Relaxed structures from a DFT study of CH2NH adsorbed on Cu(111)

They can include metastable forms and reference structures, such as a clean host or a free molecule. Learned potentials proposed many of the starting structures, and made any amorphous part.

A slab (CCu64H3N), relaxed in rev-vdW-DF2 with the first 32 atoms held:
69
Lattice="10.2041 0 0 -5.102 8.837 0 0 0 22.5" pbc="T T F"
Cu 1.276 0.736 6
Cu 3.826 0.736 6
Cu 6.378 0.736 6
Cu 8.929 0.736 6
Cu 0 2.946 6
Cu 2.551 2.946 6
Cu 5.102 2.946 6
Cu 7.653 2.946 6
Cu -1.276 5.155 6
Cu 1.275 5.155 6
Cu 3.826 5.155 6
Cu 6.378 5.155 6
Cu -2.551 7.364 6
Cu 0 7.364 6
Cu 2.551 7.364 6
Cu 5.102 7.364 6
Cu 0 0 8.083
Cu 2.551 0 8.083
Cu 5.102 0 8.083
Cu 7.653 0 8.083
Cu -1.276 2.209 8.083
Cu 1.275 2.209 8.083
Cu 3.826 2.209 8.083
Cu 6.378 2.209 8.083
Cu -2.551 4.418 8.083
Cu 0 4.418 8.083
Cu 2.551 4.418 8.083
Cu 5.102 4.418 8.083
Cu -3.827 6.628 8.083
Cu -1.276 6.628 8.083
Cu 1.276 6.628 8.083
Cu 3.826 6.628 8.083
Cu -0.035 1.491 10.142
Cu 2.516 1.492 10.144
Cu 5.073 1.493 10.139
Cu 7.62 1.493 10.147
Cu -1.31 3.701 10.143
Cu 1.242 3.701 10.148
Cu 6.346 3.697 10.139
Cu -0.033 5.909 10.142
Cu 2.518 5.912 10.148
Cu 5.069 5.91 10.142
Cu 1.244 8.123 10.138
Cu 3.792 8.124 10.138
Cu 3.793 3.701 10.151
Cu -2.586 5.932 10.181
Cu -3.841 8.11 10.181
Cu -1.329 8.11 10.18
Cu 1.227 0.783 12.193
Cu 3.8 0.787 12.179
Cu 6.339 0.76 12.21
Cu 8.886 0.761 12.207
Cu -0.041 2.968 12.213
Cu 2.51 2.974 12.213
Cu 5.062 2.968 12.215
Cu 7.613 2.966 12.209
Cu -1.301 5.158 12.192
Cu 1.24 5.176 12.211
Cu 3.782 5.177 12.215
Cu 6.318 5.153 12.18
Cu -0.008 7.386 12.178
Cu 2.51 7.389 12.213
Cu 5.029 7.383 12.181
Cu -2.587 7.389 12.374
N -2.651 7.348 14.378
H -3.478 6.877 14.767
H -0.939 8.321 14.941
C -1.849 7.803 15.265
H -2.041 7.692 16.339

A slab (CCu64H3N), relaxed in rev-vdW-DF2 with the first 32 atoms held:
69
Lattice="10.2041 0 0 -5.102 8.837 0 0 0 22.5" pbc="T T F"
Cu 1.276 0.736 6
Cu 3.826 0.736 6
Cu 6.378 0.736 6
Cu 8.929 0.736 6
Cu 0 2.946 6
Cu 2.551 2.946 6
Cu 5.102 2.946 6
Cu 7.653 2.946 6
Cu -1.276 5.155 6
Cu 1.275 5.155 6
Cu 3.826 5.155 6
Cu 6.378 5.155 6
Cu -2.551 7.364 6
Cu 0 7.364 6
Cu 2.551 7.364 6
Cu 5.102 7.364 6
Cu 0 0 8.083
Cu 2.551 0 8.083
Cu 5.102 0 8.083
Cu 7.653 0 8.083
Cu -1.276 2.209 8.083
Cu 1.275 2.209 8.083
Cu 3.826 2.209 8.083
Cu 6.378 2.209 8.083
Cu -2.551 4.418 8.083
Cu 0 4.418 8.083
Cu 2.551 4.418 8.083
Cu 5.102 4.418 8.083
Cu -3.827 6.628 8.083
Cu -1.276 6.628 8.083
Cu 1.276 6.628 8.083
Cu 3.826 6.628 8.083
Cu -0.035 1.491 10.142
Cu 2.517 1.492 10.144
Cu 5.073 1.493 10.139
Cu 7.62 1.493 10.147
Cu -1.31 3.701 10.143
Cu 1.242 3.701 10.148
Cu 6.346 3.698 10.14
Cu -0.033 5.909 10.142
Cu 2.518 5.912 10.148
Cu 5.069 5.91 10.142
Cu 1.245 8.123 10.137
Cu 3.792 8.124 10.138
Cu 3.793 3.701 10.151
Cu -2.586 5.932 10.181
Cu -3.841 8.11 10.182
Cu -1.329 8.11 10.18
Cu 1.227 0.783 12.193
Cu 3.8 0.787 12.18
Cu 6.339 0.76 12.21
Cu 8.886 0.761 12.207
Cu -0.041 2.969 12.213
Cu 2.51 2.975 12.213
Cu 5.062 2.968 12.215
Cu 7.613 2.966 12.209
Cu -1.301 5.158 12.192
Cu 1.24 5.176 12.211
Cu 3.782 5.177 12.215
Cu 6.318 5.154 12.181
Cu -0.007 7.385 12.177
Cu 2.51 7.389 12.213
Cu 5.029 7.383 12.18
Cu -2.587 7.389 12.375
N -2.648 7.348 14.379
H -3.496 6.918 14.77
H -0.885 8.226 14.941
C -1.82 7.755 15.265
H -2.013 7.647 16.34

A slab (CCu64H3N), relaxed in rev-vdW-DF2 with the first 32 atoms held:
69
Lattice="10.2041 0 0 -5.102 8.837 0 0 0 22.5" pbc="T T F"
Cu 1.276 0.736 6
Cu 3.826 0.736 6
Cu 6.378 0.736 6
Cu 8.929 0.736 6
Cu 0 2.946 6
Cu 2.551 2.946 6
Cu 5.102 2.946 6
Cu 7.653 2.946 6
Cu -1.276 5.155 6
Cu 1.275 5.155 6
Cu 3.826 5.155 6
Cu 6.378 5.155 6
Cu -2.551 7.364 6
Cu 0 7.364 6
Cu 2.551 7.364 6
Cu 5.102 7.364 6
Cu 0 0 8.083
Cu 2.551 0 8.083
Cu 5.102 0 8.083
Cu 7.653 0 8.083
Cu -1.276 2.209 8.083
Cu 1.275 2.209 8.083
Cu 3.826 2.209 8.083
Cu 6.378 2.209 8.083
Cu -2.551 4.418 8.083
Cu 0 4.418 8.083
Cu 2.551 4.418 8.083
Cu 5.102 4.418 8.083
Cu -3.827 6.628 8.083
Cu -1.276 6.628 8.083
Cu 1.276 6.628 8.083
Cu 3.826 6.628 8.083
Cu -0.035 1.492 10.143
Cu 2.523 1.494 10.138
Cu 5.069 1.493 10.147
Cu 7.618 1.491 10.142
Cu -1.31 3.701 10.148
Cu 3.795 3.697 10.139
Cu 6.343 3.701 10.143
Cu -2.585 5.91 10.143
Cu -0.033 5.912 10.148
Cu 2.518 5.911 10.142
Cu -1.307 8.123 10.139
Cu 1.241 8.124 10.139
Cu 1.242 3.702 10.151
Cu 5.067 5.932 10.181
Cu -3.88 8.111 10.18
Cu 3.811 8.11 10.182
Cu 1.249 0.789 12.177
Cu 3.788 0.761 12.21
Cu 6.335 0.761 12.207
Cu 8.88 0.784 12.192
Cu -0.042 2.975 12.213
Cu 2.511 2.969 12.215
Cu 5.062 2.967 12.209
Cu 7.612 2.969 12.213
Cu -1.311 5.176 12.211
Cu 1.23 5.177 12.215
Cu 3.767 5.153 12.178
Cu 6.351 5.159 12.193
Cu -2.561 7.386 12.181
Cu -0.041 7.39 12.213
Cu 2.479 7.383 12.182
Cu 5.066 7.39 12.375
N 5.001 7.352 14.379
H 4.228 6.797 14.768
H -3.607 8.506 14.943
C -4.458 7.895 15.267
H 5.562 7.77 16.34

A slab (CCu64H3N), relaxed in rev-vdW-DF2 with the first 32 atoms held:
69
Lattice="10.2041 0 0 -5.102 8.837 0 0 0 22.5" pbc="T T F"
Cu 1.276 0.736 6
Cu 3.826 0.736 6
Cu 6.378 0.736 6
Cu 8.929 0.736 6
Cu 0 2.946 6
Cu 2.551 2.946 6
Cu 5.102 2.946 6
Cu 7.653 2.946 6
Cu -1.276 5.155 6
Cu 1.275 5.155 6
Cu 3.826 5.155 6
Cu 6.378 5.155 6
Cu -2.551 7.364 6
Cu 0 7.364 6
Cu 2.551 7.364 6
Cu 5.102 7.364 6
Cu 0 0 8.083
Cu 2.551 0 8.083
Cu 5.102 0 8.083
Cu 7.653 0 8.083
Cu -1.276 2.209 8.083
Cu 1.275 2.209 8.083
Cu 3.826 2.209 8.083
Cu 6.378 2.209 8.083
Cu -2.551 4.418 8.083
Cu 0 4.418 8.083
Cu 2.551 4.418 8.083
Cu 5.102 4.418 8.083
Cu -3.827 6.628 8.083
Cu -1.276 6.628 8.083
Cu 1.276 6.628 8.083
Cu 3.826 6.628 8.083
Cu -0.029 1.489 10.138
Cu 2.522 1.48 10.146
Cu 5.077 1.481 10.143
Cu 7.629 1.486 10.136
Cu 1.243 3.699 10.148
Cu 3.794 3.693 10.149
Cu 6.351 3.69 10.139
Cu 2.514 5.911 10.141
Cu 5.07 5.909 10.135
Cu 1.236 8.113 10.147
Cu 3.799 8.12 10.141
Cu -1.309 3.727 10.182
Cu -2.573 5.911 10.171
Cu -0.045 5.916 10.175
Cu -3.824 8.098 10.183
Cu -1.3 8.099 10.181
Cu 1.235 0.759 12.204
Cu 3.796 0.782 12.184
Cu 6.361 0.78 12.199
Cu 8.899 0.758 12.208
Cu 7.6 2.936 12.201
Cu -0.034 2.955 12.204
Cu 2.508 2.961 12.215
Cu 5.052 2.958 12.211
Cu 6.272 5.132 12.159
Cu 1.257 5.163 12.184
Cu 3.777 5.169 12.21
Cu 2.546 7.387 12.202
Cu 5.042 7.381 12.202
Cu -1.365 5.113 12.311
Cu -2.639 7.379 12.325
Cu 0.069 7.439 12.274
N -1.761 6.371 13.781
C -0.537 7.05 14.148
H -2.339 6.051 14.565
H 0.202 6.414 14.658
H -0.682 7.999 14.684
